Relaxed surfaces of TiV3 (P4/nmm)

Miller indices refer to the conventional cell with roughly a = 3.0 Å, c = 12.4 Å. A slab's termination, or an adsorbate's site, needn't be the most stable one. Unless it was free, the lattice is the bulk crystal's, which may come from another functional.

A (001) slab (2 Ti and 6 V atoms), relaxed in PBEsol:
8
Lattice="2.981 0 0 0 2.981 0 0 0 25.2413" pbc="T T F"
Ti 2.236 2.236 7.447
V 0.745 0.745 8.966
V 2.236 2.236 10.399
V 0.745 0.745 11.884
V 2.236 2.236 13.358
V 0.745 0.745 14.842
V 2.236 2.236 16.275
Ti 0.745 0.745 17.794
